Relaxed structures from a DFT study of these cases:
- an O vacancy near the interface of amorphous Al2O3 on amorphous InGaZn4O7
- an O vacancy with added H near the interface of amorphous Al2O3 on amorphous InGaZn4O7

They can include metastable forms and reference structures, such as a clean host or a free molecule. Learned potentials proposed many of the starting structures, and made any amorphous part.

A periodic cell (Al52Ga11HIn11O154Zn44, charge +1), relaxed in r2SCAN:
273
Lattice="11 0 0 0 11 0 0 0 25.5228" pbc="T T T"
O 8.604 7.716 0.165
Al 10.719 4.578 0.368
Zn 5.079 8.697 0.447
Ga 6.657 0.518 0.537
Zn 0.911 1.466 0.461
In 7.636 5.792 0.606
Zn 10.602 7.823 0.592
O 7.045 9.736 0.571
O 3.248 9.057 0.798
Zn 3.692 3.67 0.985
O 2.92 1.678 1.24
O 5.996 7.136 1.3
Zn 8.667 2.272 1.411
O 3.015 5.48 1.468
O 10.5 1.596 1.843
O 7.843 3.992 2.011
O 6.979 1.339 2.134
O 10.86 4.511 2.147
In 7.74 8.428 2.13
O 0.808 7.608 2.194
In 5.812 3.342 2.417
Zn 4.475 6.525 2.392
O 8.599 6.561 2.518
Zn 2.343 8.869 2.543
Zn 1.368 5.768 2.567
Zn 10.654 10.909 2.784
Ga 2.916 0.977 2.95
O 9.516 9.354 2.978
O 1.604 10.64 3.055
Zn 0.342 2.849 3.218
O 4.863 5.061 3.556
O 3.801 7.969 3.588
O 6.93 9.581 3.646
O 4.395 0.225 3.684
In 8.928 4.862 3.674
Zn 10.531 7.761 3.671
O 2.204 2.514 3.793
Zn 6.358 0.683 3.863
O 5.734 2.587 4.399
O 1.931 5.534 4.464
Zn 5.284 8.943 4.466
Ga 8.638 10.024 4.621
O 10.197 3.421 4.734
In 3.398 3.95 4.739
O 10.274 0.195 4.787
O 9.952 6.352 5.031
O 0.951 8.427 4.959
Zn 5.709 5.859 5.053
Zn 2.637 7.36 5.079
Zn 1.056 10.381 5.122
O 7.583 5.1 5.348
O 7.671 0.425 5.386
Zn 4.281 0.612 5.6
O 6.398 7.49 5.681
In 0.37 4.892 5.77
O 8.975 8.678 5.829
Zn 9.436 1.566 5.943
Ga 8.173 6.912 5.964
O 2.441 0.284 6.144
In 6.498 3.293 6.233
O 4.65 4.625 6.216
O 4.987 9.829 6.161
O 1.837 3.62 6.655
In 10.789 8.032 6.712
O 3.323 7.74 6.843
Zn 6.587 10.841 6.904
O 5.374 1.5 6.997
Zn 1.539 1.687 6.999
O 8.234 2.477 7.175
Zn 5.375 8.233 7.304
Zn 2.886 9.649 7.357
O 0.611 6.203 7.455
O 10.74 1.508 7.6
O 0.874 9.495 7.613
O 8.803 6.954 7.779
Zn 4.716 5.116 8.082
Zn 2.394 6.842 8.241
O 6.3 4.057 8.276
O 6.723 9.621 8.404
Zn 4.259 1.215 8.545
Ga 1.995 3.864 8.516
Zn 9.75 2.903 8.552
O 5.622 6.781 8.569
Zn 0.096 10.891 8.66
Zn 7.048 2.358 8.809
O 2.599 2.156 8.902
Zn 7.331 5.664 8.89
O 3.883 10.33 8.918
Zn 10.274 5.761 8.952
O 3.12 5.142 9.171
In 8.334 8.564 9.18
O 0.417 4.022 9.416
O 8.827 4.506 9.353
O 9.543 10.175 9.694
O 5.717 1.414 9.921
O 2.446 7.72 9.902
O 8.609 2.069 10.092
Zn 5.697 10.266 10.078
O 1.191 0.013 10.29
O 10.478 7.167 10.268
O 7.549 7.112 10.449
Zn 5.532 7.316 10.414
In 2.866 9.641 10.673
Ga 8.591 0.396 10.831
In 2.185 1.736 10.982
Ga 8.455 3.712 11.105
Ga 1.119 7.285 11.059
Zn 3.485 5.146 11.215
O 4.786 8.88 11.269
O 7.215 10.345 11.316
Ga 5.451 2.493 11.373
O 6.635 3.927 11.354
Zn 0.43 4.425 11.367
Zn 10.817 10.016 11.41
O 3.759 3.225 11.595
Zn 9.022 6.963 11.723
O 3.522 0.347 11.805
O 9.632 4.969 11.846
O 4.956 6.159 11.954
O 1.211 8.835 12.045
O 1.718 5.788 12.063
O 9.783 0.425 12.219
O 0.751 2.689 12.161
O 9.402 8.643 12.67
Zn 6.495 5.335 12.762
O 8.477 2.668 12.885
Zn 4.739 7.859 12.979
Zn 7.749 9.582 13.007
O 5.674 1.626 13.109
Ga 10.204 2.006 13.123
Al 4.152 0.552 13.408
O 8.014 6.228 13.64
Zn 0.026 8.583 13.674
Zn 9.688 5.301 13.791
Zn 4.307 3.306 13.928
O 3.019 7.548 13.877
Al 2.012 6.092 13.995
Ga 7.12 2.444 14.091
Zn 1.598 2.698 14.126
O 6.329 8.287 14.14
O 2.734 4.455 14.225
O 0.237 6.678 14.246
O 3.233 1.689 14.293
O 6.185 4.086 14.319
O 4.237 9.999 14.324
O 0.225 1.274 14.417
O 10.546 3.744 14.377
O 7.208 10.602 14.602
O 1.238 9.625 14.821
Al 2.864 8.944 14.923
Al 7.594 7.315 14.981
Al 5.782 9.736 15.251
Al 0.373 0.001 15.523
O 7.757 1.883 15.757
O 9.049 7.84 15.867
O 9.717 10.445 15.944
Al 8.121 0.181 15.954
Al 5.889 4.743 16.041
O 4.399 5.731 15.983
O 1.867 6.044 16.004
O 4.59 3.261 16.14
Al 10.753 3.766 16.093
Al 2.994 4.438 16.099
Al 0.212 6.712 16.068
O 1.5 3.26 16.242
O 6.961 6.33 16.314
O 5.328 0.153 16.553
O 10.091 5.42 16.577
O 3.204 8.465 16.583
O 6.332 8.87 16.715
Al 9.761 8.991 16.95
O 0.934 0.481 17.043
O 7.345 4.11 17.009
Al 4.819 1.78 17.064
O 0.352 8.208 17.078
O 9.842 2.821 17.2
Al 3.491 6.521 17.342
Al 8.451 5.415 17.433
Al 1.621 1.965 17.476
Al 7.937 2.502 17.521
O 7.724 0.013 17.71
Al 6.428 7.461 17.834
Al 1.943 8.719 17.823
O 3.283 1.517 17.925
O 3.084 4.75 17.879
Al 6.065 10.237 17.973
O 6.111 2.33 18.242
O 5.046 6.505 18.427
O 2.43 7.231 18.593
O 7.757 6.565 18.675
O 9.464 9.413 18.655
O 1.075 2.921 18.87
O 2.218 10.078 18.893
Al 10.185 3.046 19.037
O 9.164 4.551 19.007
O 8.774 1.891 19.08
O 6.016 8.803 19.096
Al 8.917 0.128 19.22
O 5.071 0.086 19.339
Al 3.323 0.375 19.295
Al 2.44 4.168 19.358
Al 5.574 3.001 19.75
O 3.789 3.059 20.027
O 1.148 5.275 20.036
Al 10.041 8.498 20.032
Al 8.419 5.671 20.098
Al 5.169 5.945 20.078
O 0.757 8.457 20.161
O 10.689 0.252 20.27
Al 2.022 6.995 20.286
O 6.262 4.548 20.485
O 9.567 6.911 20.531
Al 1.204 10.184 20.475
O 7.733 10.856 20.539
O 3.559 5.591 20.614
Al 5.048 8.636 20.566
Al 6.078 0.308 20.879
O 2.502 0.451 20.912
O 10.498 3.045 20.884
O 3.329 8.323 20.932
O 5.65 1.978 21.184
O 5.858 7.138 21.205
Al 0.604 4.306 21.37
O 9.369 9.135 21.536
Al 10.722 1.458 21.65
O 5.31 9.947 21.684
Al 3.906 2.513 21.761
O 8.256 5.482 21.945
O 2.263 3.727 22.017
O 1.797 6.703 22.075
Al 9.037 7.407 22.176
Al 8.409 10.479 22.199
Al 3.212 5.409 22.418
O 0.881 10.073 22.439
O 9.254 1.067 22.516
Al 6.575 4.538 22.452
O 4.725 3.998 22.685
Al 2.974 8.077 22.706
Al 2.203 0.313 22.817
O 1.022 1.762 22.863
O 10.795 4.862 22.853
O 6.838 0.294 22.976
O 3.819 1.196 23.005
O 7.762 3.313 23.002
O 4.179 6.808 23.133
Al 5.942 7.205 23.127
O 7.632 7.852 23.07
Al 9.079 4.536 23.277
O 10.424 7.547 23.267
O 3.331 9.727 23.43
Al 5.109 10.432 23.423
Al 7.907 1.641 23.507
H 4.479 3.748 23.629
Al 0.766 6.398 23.6
Al 10.637 9.33 23.559
Al 1.729 3.36 23.814
O 2.2 5.157 23.945
O 6.478 5.633 23.872
O 8.966 9.918 23.878
O 5.775 8.807 24.133
O 1.989 7.801 24.241
Al 7.727 8.854 24.589
O 3.329 3.021 24.659
O 2.068 0.326 24.786
O 9.12 4.66 25.048
Al 2.147 9.474 24.99
O 5.06 0.361 25.1
Al 3.565 1.309 25.052
O 7.928 1.589 25.231
O 0.583 3.224 25.175
O 0.336 9.441 25.212
O 0.356 6.126 25.387
Zn 2.541 6.409 25.46

A periodic cell (Al52Ga11HIn11O154Zn44, charge +1), relaxed in r2SCAN:
273
Lattice="11 0 0 0 11 0 0 0 25.5228" pbc="T T T"
O 8.684 7.736 0.23
Al 10.732 4.578 0.34
Zn 0.997 1.511 0.452
Zn 5.153 8.701 0.45
Ga 6.658 0.493 0.608
Zn 10.669 7.819 0.644
O 7.075 9.717 0.574
In 7.62 5.797 0.664
O 3.337 9.096 0.807
Zn 3.756 3.677 0.909
O 2.968 1.62 1.222
O 3.067 5.489 1.439
O 6.024 7.183 1.359
Zn 8.727 2.226 1.539
O 10.582 1.589 1.863
O 7.881 3.955 2.031
O 10.895 4.51 2.113
O 6.968 1.337 2.188
O 0.864 7.594 2.22
In 7.782 8.427 2.165
In 5.824 3.34 2.418
Zn 4.496 6.536 2.406
Zn 1.42 5.745 2.544
O 8.563 6.523 2.536
Zn 2.4 8.868 2.537
Zn 10.711 10.89 2.78
Ga 2.957 0.959 2.941
O 9.566 9.34 2.991
O 1.649 10.617 3.077
Zn 0.396 2.858 3.218
O 4.906 5.066 3.549
O 3.831 7.971 3.606
O 4.421 0.201 3.703
In 8.95 4.85 3.696
Zn 10.597 7.77 3.708
O 6.973 9.598 3.659
O 2.252 2.506 3.78
Zn 6.361 0.692 3.918
O 5.693 2.603 4.417
O 1.975 5.525 4.448
Zn 5.315 8.959 4.466
Ga 8.674 10.037 4.63
O 10.239 3.425 4.725
In 3.45 3.933 4.73
O 10.299 0.201 4.785
Zn 5.737 5.872 5.05
O 9.976 6.349 5.022
O 0.984 8.424 4.998
Zn 2.667 7.354 5.09
Zn 1.081 10.382 5.129
O 7.699 0.438 5.401
O 7.605 5.099 5.364
Zn 4.287 0.608 5.619
O 6.429 7.5 5.678
In 0.412 4.903 5.761
O 9.008 8.682 5.825
Zn 9.459 1.575 5.95
Ga 8.2 6.92 5.966
O 2.454 0.285 6.16
In 6.503 3.307 6.245
O 4.668 4.653 6.216
O 5.022 9.836 6.164
O 1.86 3.623 6.651
In 10.805 8.04 6.745
O 3.344 7.752 6.853
Zn 6.61 10.852 6.918
O 5.39 1.507 7.005
Zn 1.554 1.692 7.01
O 8.246 2.491 7.174
Zn 5.397 8.241 7.303
Zn 2.89 9.65 7.375
O 0.634 6.204 7.455
O 10.75 1.52 7.599
O 0.884 9.508 7.636
O 8.834 6.971 7.779
Zn 4.723 5.127 8.084
Zn 2.413 6.851 8.247
O 6.302 4.062 8.286
O 6.738 9.625 8.409
Ga 2.003 3.875 8.512
Zn 4.268 1.228 8.552
Zn 9.758 2.916 8.552
O 5.636 6.788 8.567
Zn 0.101 10.91 8.669
Zn 7.058 2.364 8.812
O 2.603 2.164 8.896
Zn 7.334 5.671 8.898
O 3.892 10.343 8.922
Zn 10.284 5.769 8.951
O 3.127 5.153 9.17
In 8.35 8.573 9.19
O 8.831 4.518 9.349
O 0.423 4.031 9.409
O 9.548 10.193 9.695
O 5.726 1.423 9.924
O 2.448 7.736 9.904
O 8.617 2.081 10.093
Zn 5.702 10.274 10.077
O 1.193 0.029 10.297
O 10.482 7.184 10.258
O 7.552 7.119 10.447
Zn 5.536 7.328 10.41
In 2.867 9.657 10.676
Ga 8.592 0.409 10.834
In 2.186 1.753 10.98
Ga 8.456 3.725 11.102
Ga 1.119 7.303 11.061
Zn 3.481 5.152 11.216
O 4.787 8.89 11.263
O 7.219 10.353 11.313
Ga 5.446 2.506 11.371
O 6.634 3.936 11.351
Zn 0.431 4.439 11.361
Zn 10.816 10.03 11.416
O 3.753 3.234 11.574
Zn 9.025 6.973 11.72
O 3.529 0.366 11.797
O 9.634 4.985 11.836
O 4.952 6.169 11.945
O 1.214 8.852 12.049
O 1.718 5.8 12.057
O 9.782 0.442 12.224
O 0.752 2.707 12.156
O 9.407 8.661 12.646
Zn 6.481 5.339 12.757
O 8.485 2.695 12.884
Zn 4.728 7.867 12.969
Zn 7.748 9.582 13.002
O 5.673 1.647 13.108
Ga 10.21 2.025 13.117
Al 4.152 0.569 13.402
O 8 6.233 13.621
Zn 0.016 8.607 13.679
Zn 9.675 5.313 13.781
O 3.009 7.561 13.867
Zn 4.317 3.31 13.968
Al 2.008 6.101 13.986
Ga 7.125 2.463 14.086
Zn 1.604 2.726 14.128
O 6.318 8.295 14.12
O 2.746 4.47 14.221
O 0.229 6.694 14.225
O 3.232 1.698 14.296
O 6.185 4.099 14.33
O 4.228 10.007 14.297
O 0.235 1.304 14.411
O 10.56 3.779 14.374
O 7.198 10.611 14.585
O 1.233 9.659 14.822
Al 2.854 8.964 14.901
Al 7.567 7.309 14.965
Al 5.77 9.744 15.225
Al 0.365 0.037 15.525
O 7.78 1.898 15.74
O 9.017 7.875 15.804
Al 8.115 0.192 15.931
O 9.712 10.463 15.916
O 4.401 5.752 15.992
O 1.858 6.055 15.979
Al 0.208 6.719 16.041
Al 10.761 3.81 16.09
Al 2.996 4.471 16.108
Al 5.895 4.765 16.053
O 4.577 3.274 16.155
O 1.502 3.298 16.25
O 6.948 6.346 16.315
O 5.311 0.159 16.511
O 10.09 5.454 16.591
O 3.184 8.487 16.565
O 6.281 8.874 16.698
Al 9.727 8.998 16.904
O 7.342 4.128 17.02
O 0.316 8.213 17.029
O 0.871 0.545 17.055
Al 4.782 1.766 17.053
O 9.841 2.887 17.198
Al 3.504 6.572 17.345
Al 1.592 2.012 17.491
Al 7.942 2.515 17.5
Al 8.473 5.416 17.485
O 7.722 10.99 17.68
Al 6.471 7.495 17.832
Al 1.892 8.711 17.769
O 3.239 1.496 17.918
O 3.101 4.792 17.884
Al 6.053 10.239 17.926
O 6.114 2.257 18.2
O 5.016 6.667 18.436
O 2.377 7.25 18.566
O 9.432 9.353 18.623
O 7.839 6.649 18.66
O 1.07 2.965 18.894
O 2.06 10.037 18.878
O 8.798 1.877 19.031
Al 10.164 3.084 19.04
O 9.108 4.559 19.056
O 6.131 8.861 19.12
Al 8.923 0.11 19.196
O 4.967 0.048 19.269
Al 3.205 0.318 19.268
Al 2.472 4.224 19.379
Al 5.606 3.06 19.657
Al 9.856 8.245 19.931
O 3.83 3.078 20.007
O 6.355 4.647 19.974
O 1.125 5.321 20.012
Al 5.152 5.948 20.034
Al 8.094 5.491 20.169
O 0.59 8.348 20.196
O 10.607 0.251 20.313
Al 2.013 7.002 20.27
O 3.522 5.626 20.541
Al 5.112 8.615 20.549
Al 1.063 10.109 20.479
O 7.703 10.971 20.507
Al 6.012 0.306 20.704
O 9.287 6.728 20.773
O 2.411 0.358 20.877
O 10.473 3.081 20.9
O 3.376 8.337 20.893
O 5.747 2.007 21.124
O 5.908 7.098 21.22
Al 0.6 4.345 21.331
O 9.193 9.131 21.339
O 5.369 9.967 21.64
Al 10.706 1.498 21.653
Al 3.965 2.69 21.789
O 2.248 3.767 21.984
O 7.923 4.883 22.092
O 1.867 6.751 22.072
Al 8.423 10.527 22.109
Al 9.126 7.654 22.257
H 6.48 2.366 22.352
O 4.744 4.2 22.444
Al 3.298 5.397 22.403
O 0.888 10.068 22.462
O 9.232 1.128 22.558
Al 2.234 0.353 22.739
Al 3.035 8.098 22.677
O 1.024 1.776 22.832
O 10.821 5.034 22.776
O 3.829 1.272 22.91
Al 6.377 4.409 23.028
O 6.942 0.094 23.101
O 4.226 6.827 23.145
O 6.888 2.744 23.233
Al 5.982 7.144 23.179
O 7.756 7.525 23.244
Al 9.189 4.838 23.282
O 10.544 7.662 23.261
O 3.432 9.731 23.414
Al 5.218 10.375 23.404
Al 0.854 6.46 23.586
Al 7.943 1.424 23.707
Al 10.767 9.392 23.689
Al 1.765 3.366 23.792
O 9.035 9.811 23.768
O 2.224 5.176 23.923
O 5.894 8.756 24.101
O 6.392 5.634 24.261
O 2.057 7.837 24.253
Al 7.79 8.812 24.613
O 2.12 0.332 24.72
O 3.275 2.997 24.674
Al 3.611 1.313 24.99
O 9.094 4.629 24.998
Al 2.252 9.508 24.994
O 5.119 0.37 25.058
O 0.556 3.229 25.112
O 0.341 6.135 25.342
O 0.431 9.479 25.319
O 8.105 1.431 25.391
Zn 2.655 6.4 25.407

A periodic cell (Al52Ga11HIn11O154Zn44, charge +3), relaxed in HSE06:
273
Lattice="11 0 0 0 11 0 0 0 25.5228" pbc="T T T"
Zn 0.533 1.33 0.04
Al 10.613 4.635 0.3
O 8.619 7.774 0.273
Zn 5.096 8.66 0.412
Ga 6.558 0.521 0.551
Zn 10.633 7.889 0.606
O 6.97 9.729 0.635
In 7.685 5.825 0.741
O 3.256 8.918 0.785
O 5.969 7.036 1.22
Zn 8.668 2.252 1.319
Zn 3.101 3.546 1.293
O 3.97 1.764 1.389
O 2.918 5.458 1.484
O 10.458 1.545 1.722
O 7.803 3.938 1.879
O 10.759 4.528 2.091
O 6.896 1.352 2.19
In 7.78 8.439 2.162
Zn 4.462 6.43 2.331
O 0.714 7.645 2.282
Zn 2.337 8.846 2.533
Zn 1.277 5.809 2.57
O 8.489 6.521 2.617
Ga 3.127 0.922 2.821
Zn 10.806 10.917 2.76
O 1.73 10.695 2.87
In 6.16 3.203 3.018
O 9.512 9.451 2.98
Zn 0.341 2.811 3.069
O 2.293 2.642 3.273
O 4.88 4.828 3.324
In 9.01 4.784 3.615
O 3.744 7.806 3.56
O 4.433 10.896 3.629
Zn 6.36 0.266 3.704
O 6.904 9.35 3.743
Zn 10.505 7.86 3.828
Zn 5.047 8.995 4.346
O 1.907 5.477 4.441
O 5.011 2.375 4.588
O 7.277 4.126 4.639
Ga 8.762 10.143 4.613
O 10.328 3.404 4.683
In 3.365 3.867 4.729
O 10.359 0.286 4.763
Zn 5.903 5.625 4.89
O 9.761 6.206 5.115
Zn 2.62 7.28 5.116
O 0.961 8.394 5.054
O 7.614 0.434 5.255
Zn 1.02 10.375 5.37
Zn 4.381 0.65 5.543
O 9.231 8.786 5.734
In 0.393 4.893 5.796
O 6.639 7.092 5.794
Zn 9.565 1.71 5.922
O 2.55 0.375 6.051
O 4.69 4.671 6.106
Ga 8.396 7.176 6.084
O 5.035 9.723 6.131
In 6.393 3.09 6.293
O 1.904 3.624 6.623
O 3.376 7.718 6.835
In 10.939 8.098 6.943
Zn 6.642 10.743 6.869
O 5.475 1.358 7.1
Zn 1.655 1.679 7.066
O 8.256 2.441 7.156
Zn 5.499 8.107 7.246
Zn 3.095 9.678 7.298
O 0.687 6.19 7.448
O 0.985 9.735 7.46
O 10.819 1.582 7.583
O 9.102 7.239 7.83
Zn 4.728 5.118 7.979
O 6.255 3.971 8.248
Zn 2.506 6.825 8.272
O 6.784 9.515 8.349
Ga 2.012 3.882 8.518
Zn 4.305 1.229 8.637
Zn 9.773 2.921 8.565
O 5.645 6.722 8.608
Zn 0.161 10.98 8.695
Zn 7.096 2.328 8.842
O 2.628 2.175 8.906
O 3.933 10.338 8.936
Zn 10.281 5.794 9.009
O 3.17 5.136 9.146
Zn 7.22 5.547 9.075
O 8.821 4.527 9.335
O 0.433 4.058 9.404
In 8.357 8.622 9.37
O 9.635 10.217 9.675
O 2.374 7.802 9.859
O 5.781 1.389 9.984
O 8.652 2.081 10.105
Zn 5.728 10.241 10.057
O 1.241 0.047 10.315
O 10.499 7.173 10.333
Zn 5.546 7.315 10.447
O 7.566 7.069 10.476
In 2.895 9.662 10.687
Ga 8.654 0.399 10.822
In 2.22 1.754 11.03
Ga 8.478 3.698 11.146
Ga 1.145 7.311 11.1
O 7.356 10.186 11.179
O 6.654 3.947 11.329
Zn 3.509 5.136 11.251
O 4.8 8.883 11.269
Ga 5.473 2.499 11.408
Zn 0.461 4.431 11.391
Zn 10.877 10.063 11.465
O 3.777 3.219 11.555
O 3.556 0.354 11.812
Zn 9.035 6.951 11.785
O 9.652 4.948 11.858
O 4.971 6.167 11.976
O 1.751 5.803 12.063
O 1.255 8.862 12.072
O 9.786 0.443 12.239
O 0.76 2.69 12.171
O 9.435 8.655 12.68
Zn 6.5 5.328 12.794
O 8.47 2.659 12.893
Zn 4.74 7.869 13.008
Zn 7.783 9.595 13.017
O 5.692 1.628 13.12
Ga 10.212 2.024 13.16
Al 4.17 0.549 13.421
O 8.03 6.229 13.65
Zn 0.049 8.575 13.703
Zn 9.705 5.292 13.82
O 3.024 7.555 13.909
Zn 4.31 3.3 14.027
Al 2.026 6.098 14.045
Ga 7.125 2.447 14.121
O 6.354 8.297 14.144
Zn 1.598 2.685 14.176
O 3.241 1.685 14.286
O 6.182 4.084 14.345
O 2.722 4.454 14.254
O 0.246 6.663 14.26
O 4.246 9.993 14.334
O 0.238 1.249 14.42
O 10.518 3.708 14.403
O 7.209 10.621 14.596
O 1.238 9.627 14.859
Al 7.601 7.314 14.998
Al 2.864 8.951 14.954
Al 5.796 9.738 15.257
Al 0.358 10.998 15.553
O 7.751 1.887 15.776
O 9.065 7.827 15.873
Al 8.106 0.185 15.972
O 4.377 5.725 16.011
O 1.855 6.056 16.03
O 9.698 10.441 15.96
Al 10.731 3.764 16.119
Al 2.974 4.447 16.138
Al 5.875 4.753 16.071
Al 0.191 6.72 16.088
O 4.565 3.261 16.161
O 1.48 3.267 16.266
O 6.945 6.335 16.319
O 5.315 0.152 16.558
O 10.074 5.419 16.579
O 3.191 8.469 16.612
O 6.362 8.891 16.721
O 7.32 4.117 17.037
Al 9.743 8.989 16.967
O 0.898 0.495 17.07
Al 4.787 1.769 17.072
O 0.334 8.213 17.098
O 9.815 2.837 17.227
Al 3.459 6.54 17.357
Al 1.587 1.974 17.503
Al 7.915 2.506 17.544
Al 8.439 5.415 17.451
O 7.709 0.035 17.726
Al 6.412 7.48 17.836
Al 1.92 8.729 17.841
O 3.252 1.518 17.941
O 3.064 4.76 17.913
Al 6.052 10.26 17.982
O 6.073 2.318 18.238
O 5.013 6.553 18.427
O 2.397 7.245 18.615
O 7.752 6.597 18.671
O 9.433 9.41 18.673
O 1.035 2.931 18.89
O 2.18 10.085 18.919
O 9.139 4.568 19.031
O 8.759 1.899 19.1
Al 10.156 3.061 19.064
O 5.977 8.831 19.092
Al 8.895 0.136 19.228
Al 3.281 0.394 19.326
O 5.035 0.112 19.365
Al 2.389 4.175 19.378
Al 5.485 3.003 19.714
Al 9.982 8.471 20.044
O 3.72 3.054 20.062
O 1.102 5.283 20.051
Al 8.344 5.674 20.101
Al 5.1 5.964 20.062
O 0.698 8.449 20.201
O 10.647 0.239 20.325
O 6.217 4.565 20.344
Al 1.998 6.982 20.306
Al 4.986 8.682 20.539
Al 1.162 10.168 20.492
O 7.704 10.896 20.545
O 3.49 5.639 20.613
O 9.501 6.89 20.606
O 2.452 0.427 20.941
Al 6.053 0.36 20.89
O 10.485 3.039 20.932
O 3.286 8.357 20.958
O 5.655 2.051 21.201
O 5.804 7.174 21.198
Al 0.552 4.345 21.395
O 9.263 9.124 21.533
Al 10.703 1.451 21.688
O 5.273 9.977 21.677
Al 3.924 2.672 21.849
O 8.079 5.398 21.91
O 2.173 3.728 22.068
O 1.772 6.718 22.099
Al 9.029 7.452 22.222
Al 8.388 10.518 22.186
Al 6.461 4.399 22.261
Al 3.233 5.38 22.445
O 0.866 10.088 22.489
O 9.236 1.079 22.578
O 4.685 4.146 22.552
Al 2.913 8.102 22.716
Al 2.228 0.339 22.782
O 10.688 4.941 22.837
O 6.814 0.301 22.943
O 0.964 1.697 22.986
O 7.669 3.303 23.047
Al 5.896 7.258 23.046
O 3.741 1.339 23.068
Al 8.979 4.548 23.232
O 4.144 6.858 23.189
O 7.646 7.648 23.228
O 10.412 7.604 23.303
Al 5.12 10.418 23.409
Al 7.848 1.637 23.514
O 3.301 9.793 23.452
Al 0.733 6.425 23.594
Al 10.631 9.362 23.591
Al 1.652 3.372 23.845
O 6.301 5.58 23.838
O 8.917 9.89 23.872
O 2.143 5.175 23.962
O 5.809 8.823 24.093
H 5.463 5.222 24.154
O 1.933 7.857 24.254
Al 7.712 8.828 24.627
O 2.986 2.986 24.945
O 5.077 0.331 25.007
O 9.011 4.784 25.002
Al 2.162 9.515 25.025
O 2.146 0.363 25.068
Al 3.641 1.381 25.092
O 0.33 3.228 25.079
O 7.851 1.54 25.242
O 0.321 9.55 25.243
O 0.321 6.168 25.404
Zn 2.523 6.415 25.435
